Relaxed structures: P21/m PbTi3O7(001) on F-43m GaP(111)B

2 cells of PbTi3O7(001) on 4 of GaP(111)B, with [110] along [10-1]; the film is strained by +1.1% and +0.9% in the plane and −0.7% along its normal. The learned potential PET-MAD placed the film on the substrate, for up to three pairs of terminations. DFT then relaxed up to 6 Å on each side of the interface, with the rest of the substrate held and the rest of the film rigid, and the same atoms of each slab alone.

The interface (32 Ga, 56 O, 32 P, 8 Pb and 24 Ti atoms), relaxed in r2SCAN+rVV10:
152
Lattice="7.6854 0 0 -3.8427 6.6558 0 0 0 60.48" pbc="T T F"
Ga 1.921 1.27 7.934
Ga 0.139 4.359 7.932
Ga 3.709 4.362 7.932
P -0.211 2.099 8.035
P 4.053 2.099 8.034
P 1.922 5.79 8.036
P -1.918 5.549 8.103
Ga -0.006 2.216 10.426
Ga 3.852 2.216 10.426
Ga 1.924 5.557 10.427
Ga -1.919 5.549 10.514
P 1.923 3.329 11.24
P 3.851 0.005 11.252
P 7.681 0.006 11.252
P 5.765 3.322 11.252
Ga 0 0 13.595
Ga 3.843 0 13.595
Ga -1.921 3.328 13.595
Ga 1.921 3.328 13.595
P 1.921 1.109 14.38
P 5.764 1.109 14.38
P 0 4.437 14.38
P 3.843 4.437 14.38
Ga 1.921 1.109 16.733
Ga 5.764 1.109 16.733
Ga 0 4.437 16.733
Ga 3.843 4.437 16.733
P 0 2.219 17.517
P 3.843 2.219 17.517
P -1.921 5.546 17.517
P 1.921 5.546 17.517
Ga 0 2.219 19.87
Ga 3.843 2.219 19.87
Ga -1.921 5.546 19.87
Ga 1.921 5.546 19.87
P 0 0 20.655
P 3.843 0 20.655
P -1.921 3.328 20.655
P 1.921 3.328 20.655
Ga 0 0 23.008
Ga 3.843 0 23.008
Ga -1.921 3.328 23.008
Ga 1.921 3.328 23.008
P 1.921 1.109 23.793
P 5.764 1.109 23.793
P 0 4.437 23.793
P 3.843 4.437 23.793
Ga 5.719 1.066 26.131
Ga 0.015 4.499 26.131
Ga 1.95 1.093 26.154
Ga 3.859 4.428 26.184
P -0.03 2.237 26.691
P 3.855 2.202 26.994
P -1.9 5.545 26.994
P 1.939 5.537 27.032
Ga -0.113 2.284 28.943
Ga 3.86 2.196 29.383
Ga -1.892 5.544 29.383
Ga 1.862 5.582 29.451
P 0.016 0.116 29.97
P 1.829 3.258 29.969
P -1.878 3.304 30.193
P 3.845 -0.001 30.311
Ga 0.843 1.733 31.418
O 2.17 0.969 32.521
O 4.116 4.283 32.468
Ti 5.641 3.4 32.861
Ti 0.027 6.641 32.904
O -0.092 2.275 33.01
O 1.655 5.705 33.127
O 4.778 1.695 33.282
O -0.997 5.003 33.282
Ti 3.063 4.892 33.846
Ti 1.225 1.516 34.041
O 2.41 3.072 34.387
O -3.373 6.367 34.387
O 3.119 0.421 34.814
O 5.116 3.705 34.83
Ti 4.312 1.964 35.247
Ti -1.464 5.272 35.248
O 2.618 5.149 35.829
O 5.702 1.129 35.938
O 0.692 1.824 35.881
O -0.043 4.49 35.938
Ti 7.376 0.146 36.231
Ti 1.645 3.529 36.231
O 3.349 2.514 36.827
O -2.425 5.824 36.827
O 7.166 0.307 38.017
O 1.402 3.635 38.017
Pb -1.063 2.824 38.267
Pb 0.858 6.152 38.267
Ti 3.023 2.67 38.794
Ti -2.741 5.998 38.794
O 1.881 1.142 39.074
O 3.802 4.47 39.074
O 4.591 1.819 39.266
O -1.173 5.147 39.266
O -0.357 2.394 40.452
O 1.564 5.722 40.452
O 2.352 3.077 40.641
O -3.412 6.405 40.641
Ti 1.218 1.554 40.918
Ti 3.139 4.881 40.918
Pb 5.304 1.4 41.451
Pb -0.46 4.728 41.451
O 2.832 0.579 41.699
O 4.754 3.906 41.699
O 0.897 1.71 42.883
O 2.818 5.037 42.883
Ti 2.591 0.697 43.496
Ti 4.512 4.024 43.496
O -1.484 3.048 43.737
O 0.437 6.376 43.737
O 3.498 2.41 43.889
O -2.266 5.738 43.889
Ti -0.057 2.287 44.441
Ti 1.865 5.615 44.441
O 6.879 0.481 44.894
O 1.115 3.808 44.894
O 1.785 1.181 45.364
O 3.706 4.509 45.364
Ti 2.956 2.702 45.812
Ti -2.808 6.03 45.812
O -0.598 2.58 46.366
O 1.323 5.907 46.366
O 4.382 1.934 46.513
O -1.382 5.262 46.513
Ti 6.071 0.972 46.758
Ti 0.307 4.3 46.758
O 2.021 3.275 47.366
O -3.743 6.603 47.366
O 5.862 1.077 48.553
O 0.098 4.405 48.553
Pb 3.456 0.233 49.141
Pb 5.377 3.561 49.141
Ti 7.506 0.114 49.26
Ti 1.742 3.441 49.26
O 0.589 1.893 49.523
O 2.51 5.221 49.523
O 3.256 2.575 49.958
O -2.508 5.903 49.958
O 6.845 0.499 51.065
O 1.081 3.827 51.065
Ti -0.062 2.269 51.323
O -1.637 3.174 51.349
Ti 1.86 5.597 51.323
O 0.284 6.502 51.349
Pb 3.316 2.538 52.282
Pb -2.448 5.866 52.282
O 1.117 1.59 52.552
O 3.038 4.918 52.552

The strained slab of P21/m PbTi3O7(001) alone (56 O, 8 Pb and 24 Ti atoms), relaxed in r2SCAN+rVV10:
88
Lattice="7.6854 0 0 -3.8427 6.6558 0 0 0 33.6" pbc="T T F"
O 2.365 0.86 6.769
O 4.286 4.188 6.769
O -0.238 2.363 7.255
O 1.683 5.691 7.255
Ti 3.802 0.03 7.46
Ti 5.724 3.358 7.46
O 4.823 1.659 7.742
O -0.941 4.987 7.742
Ti 1.125 1.577 8.027
Ti 3.047 4.904 8.027
O 2.38 3.071 8.586
O -3.384 6.399 8.586
O 3.245 0.352 9.235
O 5.167 3.68 9.235
Ti 4.336 1.941 9.633
Ti -1.429 5.269 9.632
O 0.693 1.826 10.012
O 2.614 5.154 10.012
O 5.719 1.145 10.338
O -0.045 4.473 10.338
Ti 7.41 0.165 10.462
Ti 1.646 3.493 10.462
O 3.327 2.518 11.106
O -2.437 5.846 11.106
O 7.184 0.297 12.287
O 1.42 3.625 12.287
Pb -1.045 2.814 12.537
Pb 0.877 6.141 12.537
Ti 3.041 2.66 13.063
Ti -2.723 5.988 13.063
O 1.899 1.132 13.344
O 3.82 4.46 13.344
O 4.61 1.809 13.536
O -1.155 5.137 13.536
O -0.339 2.384 14.722
O 1.582 5.712 14.722
O 2.371 3.067 14.911
O -3.393 6.395 14.911
Ti 1.236 1.543 15.188
Ti 3.158 4.871 15.188
Pb 5.322 1.39 15.72
Pb -0.442 4.718 15.72
O 2.851 0.568 15.969
O 4.772 3.896 15.969
O 0.915 1.699 17.153
O 2.836 5.027 17.153
Ti 2.609 0.686 17.765
Ti 4.53 4.014 17.765
O -1.466 3.038 18.007
O 0.456 6.365 18.007
O 3.516 2.4 18.158
O -2.248 5.728 18.158
Ti -0.038 2.277 18.711
Ti 1.883 5.605 18.711
O 6.898 0.47 19.164
O 1.133 3.798 19.164
O 1.803 1.171 19.634
O 3.725 4.499 19.634
Ti 2.974 2.692 20.082
Ti -2.79 6.02 20.082
O -0.58 2.569 20.636
O 1.341 5.897 20.636
O 4.4 1.924 20.783
O -1.364 5.252 20.783
Ti 6.09 0.962 21.028
Ti 0.326 4.29 21.028
O 2.039 3.265 21.636
O -3.725 6.593 21.636
O 5.88 1.067 22.823
O 0.116 4.395 22.823
Pb 3.474 0.223 23.411
Pb 5.395 3.551 23.411
Ti 7.525 0.103 23.53
Ti 1.761 3.431 23.53
O 0.607 1.883 23.793
O 2.528 5.211 23.793
O 3.274 2.565 24.228
O -2.49 5.893 24.228
O 6.864 0.489 25.335
O 1.1 3.817 25.335
Ti -0.043 2.259 25.593
O -1.619 3.164 25.619
Ti 1.878 5.587 25.593
O 0.303 6.492 25.619
Pb 3.335 2.527 26.552
Pb -2.43 5.855 26.552
O 1.135 1.58 26.822
O 3.056 4.907 26.822

The interface (32 Ga, 56 O, 32 P, 8 Pb and 24 Ti atoms), relaxed in r2SCAN+rVV10:
152
Lattice="7.6854 0 0 -3.8427 6.6558 0 0 0 60.48" pbc="T T F"
Ga 1.921 1.27 7.54
Ga 0.139 4.359 7.537
Ga 3.709 4.362 7.537
P -0.211 2.099 7.64
P 4.053 2.099 7.639
P 1.922 5.79 7.641
P -1.918 5.549 7.708
Ga -0.006 2.216 10.031
Ga 3.852 2.216 10.031
Ga 1.924 5.557 10.032
Ga -1.919 5.549 10.119
P 1.923 3.329 10.845
P 3.851 0.005 10.857
P 7.681 0.006 10.857
P 5.765 3.322 10.857
Ga 0 0 13.2
Ga 3.843 0 13.2
Ga -1.921 3.328 13.2
Ga 1.921 3.328 13.2
P 1.921 1.109 13.985
P 5.764 1.109 13.985
P 0 4.437 13.985
P 3.843 4.437 13.985
Ga 1.921 1.109 16.338
Ga 5.764 1.109 16.338
Ga 0 4.437 16.338
Ga 3.843 4.437 16.338
P 0 2.219 17.122
P 3.843 2.219 17.122
P -1.921 5.546 17.122
P 1.921 5.546 17.122
Ga 0 2.219 19.476
Ga 3.843 2.219 19.476
Ga -1.921 5.546 19.476
Ga 1.921 5.546 19.476
P 0 0 20.26
P 3.843 0 20.26
P -1.921 3.328 20.26
P 1.921 3.328 20.26
Ga 0 0 22.613
Ga 3.843 0 22.613
Ga -1.921 3.328 22.613
Ga 1.921 3.328 22.613
P 1.921 1.109 23.398
P 5.764 1.109 23.398
P 0 4.437 23.398
P 3.843 4.437 23.398
Ga 5.762 1.109 25.724
Ga 1.935 1.084 25.77
Ga -0.024 4.449 25.753
Ga 3.87 4.436 25.77
P -0.004 2.216 26.476
P 3.86 2.207 26.546
P 1.921 5.548 26.477
P -1.917 5.542 26.654
Ga -0.076 2.176 28.806
Ga 1.917 5.629 28.806
Ga 3.99 2.13 28.909
Ga -1.86 5.508 29.082
P 1.95 3.308 29.375
P 7.663 0.01 29.733
P -1.871 3.263 29.89
P 0.078 6.639 29.891
Ga 1.698 3.451 31.576
Pb 6.107 0.907 31.815
O 0.749 2.2 32.51
O 2.307 4.9 32.509
Pb -0.909 4.956 33.366
Ti 1.253 1.479 34.139
Ti 3.183 4.823 34.138
O 7.573 0.06 34.208
O 2.674 0.393 34.26
O 4.834 4.134 34.259
O 2.159 3.185 34.487
O -0.2 4.541 35.521
O 5.48 1.263 35.807
O 0.493 1.917 35.862
O 2.421 5.261 35.861
Ti 6.986 0.4 36.169
Ti 1.309 3.678 36.165
Pb 3.479 0.225 36.546
Pb 5.383 3.524 36.545
O 2.966 2.711 36.917
O -2.848 6.065 36.908
O 6.787 0.523 38.113
O 1.022 3.85 38.075
Ti 2.727 2.837 38.702
Ti -3.038 6.165 38.702
O 4.416 1.86 38.944
O -1.348 5.188 38.944
O 1.712 1.222 39.095
O 3.634 4.55 39.095
Ti 5.843 1.1 39.648
Ti 0.079 4.428 39.648
O -0.67 2.621 40.101
O 1.251 5.949 40.101
O 1.921 3.322 40.571
O 3.842 6.649 40.571
Ti 1.17 1.515 41.019
Ti 3.091 4.843 41.019
O 5.302 1.392 41.573
O -0.462 4.72 41.573
O 2.596 0.746 41.72
O 4.518 4.074 41.72
Ti -1.478 3.112 41.964
Ti 0.443 6.44 41.964
O 0.223 2.092 42.58
O 2.144 5.42 42.58
O -1.718 3.218 43.762
O 0.203 6.546 43.762
Pb 3.502 2.407 44.013
Pb -2.262 5.735 44.013
Ti -0.098 2.253 44.539
Ti 1.824 5.581 44.539
O 6.446 0.725 44.819
O 0.682 4.053 44.819
O 1.471 1.402 45.011
O 3.392 4.73 45.011
O 4.208 1.977 46.197
O -1.556 5.305 46.197
O -0.768 2.66 46.387
O 1.154 5.988 46.387
Ti 5.783 1.136 46.663
Ti 0.019 4.464 46.663
Pb 2.183 0.983 47.196
Pb 4.105 4.311 47.196
O 7.397 0.161 47.444
O 1.633 3.489 47.444
O 5.504 1.274 48.618
O -0.26 4.602 48.618
Ti 7.187 0.288 49.267
Ti 1.423 3.616 49.267
O 3.113 2.647 49.374
O -2.651 5.975 49.374
O 0.459 1.963 49.714
O 2.38 5.29 49.714
Ti 4.497 1.853 50.084
Ti -1.268 5.18 50.084
O 3.665 0.114 50.472
O 5.587 3.441 50.472
O 6.462 0.714 51.151
O 0.698 4.042 51.151
Ti 0.017 2.219 51.705
Ti 1.939 5.546 51.705
O 4 2.138 51.968
O -1.764 5.466 51.968
Ti 3.095 0.447 52.244
Ti 5.016 3.775 52.244
O 1.385 1.424 52.483
O 3.306 4.752 52.483
O -1.238 2.941 52.95
O 0.684 6.268 52.95

The strained slab of P21/m PbTi3O7(001) alone (56 O, 8 Pb and 24 Ti atoms), relaxed in r2SCAN+rVV10:
88
Lattice="7.6854 0 0 -3.8427 6.6558 0 0 0 33.6" pbc="T T F"
O -0.013 2.242 6.856
O 1.887 5.533 6.856
Pb 5.51 1.246 7.111
Pb -0.34 4.624 7.108
O 2.74 0.587 8.036
O 4.697 3.977 8.036
Ti 1.181 1.534 8.065
Ti 3.098 4.854 8.065
O 1.987 3.282 8.329
O 3.847 6.645 8.298
O 5.544 1.224 9.44
O -0.205 4.543 9.42
O 0.535 1.9 9.86
O 2.457 5.229 9.86
Ti 7.061 0.354 10.124
Ti 1.304 3.678 10.123
Pb 3.417 0.235 10.251
Pb 5.34 3.566 10.251
O 2.949 2.719 10.831
O -2.822 6.051 10.826
O 6.782 0.52 12.018
O 1.019 3.848 12.015
Ti 2.729 2.832 12.629
Ti -3.035 6.16 12.629
O 4.419 1.855 12.87
O -1.345 5.183 12.87
O 1.715 1.217 13.021
O 3.636 4.545 13.021
Ti 5.846 1.095 13.574
Ti 0.082 4.423 13.574
O -0.668 2.616 14.027
O 1.254 5.944 14.027
O 1.924 3.317 14.497
O 3.845 6.645 14.497
Ti 1.173 1.51 14.945
Ti 3.094 4.838 14.945
O 5.304 1.387 15.499
O -0.46 4.715 15.499
O 2.599 0.742 15.646
O 4.521 4.069 15.646
Ti -1.475 3.107 15.891
Ti 0.446 6.435 15.891
O 0.226 2.087 16.506
O 2.147 5.415 16.506
O -1.716 3.213 17.689
O 0.206 6.541 17.689
Pb 3.505 2.402 17.939
Pb -2.259 5.73 17.939
Ti -0.095 2.248 18.465
Ti 1.826 5.576 18.465
O 6.449 0.721 18.746
O 0.684 4.048 18.746
O 1.474 1.397 18.938
O 3.395 4.725 18.938
O 4.211 1.972 20.124
O -1.554 5.3 20.124
O -0.765 2.655 20.313
O 1.156 5.983 20.313
Ti 5.786 1.132 20.589
Ti 0.022 4.46 20.589
Pb 2.186 0.978 21.122
Pb 4.107 4.306 21.122
O 7.4 0.157 21.371
O 1.636 3.485 21.371
O 5.507 1.269 22.544
O -0.257 4.597 22.544
Ti 7.19 0.283 23.194
Ti 1.426 3.611 23.194
O 3.116 2.642 23.3
O -2.648 5.97 23.3
O 0.461 1.958 23.64
O 2.383 5.286 23.64
Ti 4.499 1.848 24.011
Ti -1.265 5.176 24.011
O 3.668 0.109 24.398
O 5.589 3.437 24.398
O 6.465 0.71 25.078
O 0.701 4.037 25.078
Ti 0.02 2.214 25.631
Ti 1.941 5.542 25.631
O 4.003 2.133 25.894
O -1.761 5.461 25.894
Ti 3.098 0.443 26.171
Ti 5.019 3.77 26.171
O 1.388 1.419 26.409
O 3.309 4.747 26.409
O -1.235 2.936 26.877
O 0.686 6.264 26.877

The interface (32 Ga, 56 O, 32 P, 8 Pb and 24 Ti atoms), relaxed in r2SCAN+rVV10:
152
Lattice="7.6854 0 0 -3.8427 6.6558 0 0 0 60.48" pbc="T T F"
P 3.844 4.443 6.904
Ga 3.846 2.469 8.419
Ga -2.137 5.426 8.426
Ga 2.137 5.429 8.424
P 3.84 0.002 8.89
Ga 0.003 2.227 9.219
P 1.94 3.34 9.513
P 5.75 3.339 9.517
P 3.843 6.647 9.513
Ga 3.841 0.005 11.438
Ga -0.001 0.017 11.85
Ga -1.903 3.321 11.852
Ga 1.908 3.322 11.851
P 1.972 1.081 12.509
P 5.71 1.078 12.509
P 0.001 4.501 12.509
P 3.844 4.438 12.554
Ga 1.921 1.109 14.875
Ga 5.764 1.109 14.875
Ga 0 4.437 14.875
Ga 3.843 4.437 14.875
P 0 2.219 15.659
P 3.843 2.219 15.659
P -1.921 5.546 15.659
P 1.921 5.546 15.659
Ga 0 2.219 18.012
Ga 3.843 2.219 18.012
Ga -1.921 5.546 18.012
Ga 1.921 5.546 18.012
P 0 0 18.797
P 3.843 0 18.797
P -1.921 3.328 18.797
P 1.921 3.328 18.797
Ga 0 0 21.15
Ga 3.843 0 21.15
Ga -1.921 3.328 21.15
Ga 1.921 3.328 21.15
P 1.921 1.109 21.934
P 5.764 1.109 21.934
P 0 4.437 21.934
P 3.843 4.437 21.934
Ga 1.921 1.109 24.287
Ga 5.764 1.109 24.287
Ga 0 4.437 24.287
Ga 3.843 4.437 24.287
P 0 2.219 25.072
P 3.843 2.219 25.072
P -1.921 5.546 25.072
P 1.921 5.546 25.072
Ga 0.006 2.197 27.419
Ga 3.858 2.209 27.447
Ga -1.935 5.554 27.43
Ga 1.942 5.551 27.419
P 7.683 0.001 28.19
P -1.878 3.343 28.22
P 1.901 3.338 28.215
P 0.008 6.61 28.22
Ga 7.617 0.038 30.532
Ga 3.899 0.45 30.522
Ga 2.274 3.123 30.529
Ga 5.401 3.052 30.522
P 1.869 1.055 31.423
P 3.861 4.508 31.422
P 5.807 1.084 31.61
O 0.135 2.176 33.521
O 2.028 5.454 33.521
O 3.362 0.266 34.115
Ti 1.653 1.274 34.131
O 5.296 3.614 34.115
Ti 3.568 4.591 34.131
O 2.646 2.912 34.424
O -3.146 6.256 34.409
Ti -1.012 2.81 34.854
Ti 0.905 6.131 34.854
O 6.007 0.972 35.381
O 0.247 4.297 35.392
O 1.061 1.609 35.941
O 2.982 4.935 35.942
Ti 2.157 3.194 36.36
Ti -3.609 6.523 36.352
O -1.452 3.059 36.831
O 0.47 6.388 36.83
O 3.557 2.389 37.043
O -2.207 5.716 37.032
Ti 5.244 1.411 37.237
Ti -0.523 4.741 37.237
O 6.95 0.423 37.868
O 1.185 3.75 37.873
O 5.022 1.542 39.049
O -0.742 4.87 39.049
Pb 2.557 0.731 39.299
Pb 4.479 4.059 39.299
Ti 6.643 0.577 39.826
Ti 0.879 3.905 39.826
O -0.263 2.377 40.106
O 1.659 5.705 40.106
O 2.448 3.054 40.298
O -3.316 6.382 40.298
O 3.263 0.301 41.484
O 5.184 3.629 41.484
O 5.973 0.984 41.674
O 0.209 4.312 41.674
Ti -0.926 2.788 41.95
Ti 0.996 6.116 41.95
Pb 3.16 2.635 42.483
Pb -2.604 5.963 42.483
O 0.689 1.813 42.731
O 2.61 5.141 42.731
O -1.247 2.945 43.915
O 0.674 6.272 43.915
Ti 0.447 1.932 44.528
Ti 2.368 5.26 44.528
O 2.136 0.955 44.77
O 4.058 4.283 44.77
O 7.118 0.317 44.921
O 1.354 3.645 44.921
Ti 3.564 0.195 45.473
Ti 5.485 3.522 45.473
O 4.736 1.716 45.926
O -1.028 5.043 45.926
O -0.359 2.417 46.396
O 1.563 5.744 46.396
Ti 6.576 0.61 46.845
Ti 0.812 3.937 46.845
O 3.022 0.487 47.398
O 4.944 3.815 47.398
O 2.238 3.169 47.546
O -3.526 6.497 47.546
Ti 3.928 2.207 47.79
Ti -1.836 5.535 47.79
O 5.641 1.182 48.399
O -0.123 4.51 48.399
O 3.718 2.312 49.585
O -2.046 5.64 49.585
Pb 1.312 1.468 50.173
Pb 3.233 4.796 50.173
Ti 5.363 1.349 50.292
Ti -0.401 4.676 50.292
O -1.555 3.128 50.555
O 0.366 6.456 50.555
O 6.876 0.482 50.99
O 1.112 3.81 50.99
O 4.702 1.734 52.097
O -1.062 5.062 52.097
Ti 3.559 0.176 52.355
O 1.983 1.081 52.381
Ti 5.48 3.504 52.355
O 3.905 4.409 52.381
Pb 6.937 0.445 53.315
Pb 1.173 3.773 53.315
O -1.027 2.825 53.584
O 0.894 6.153 53.584
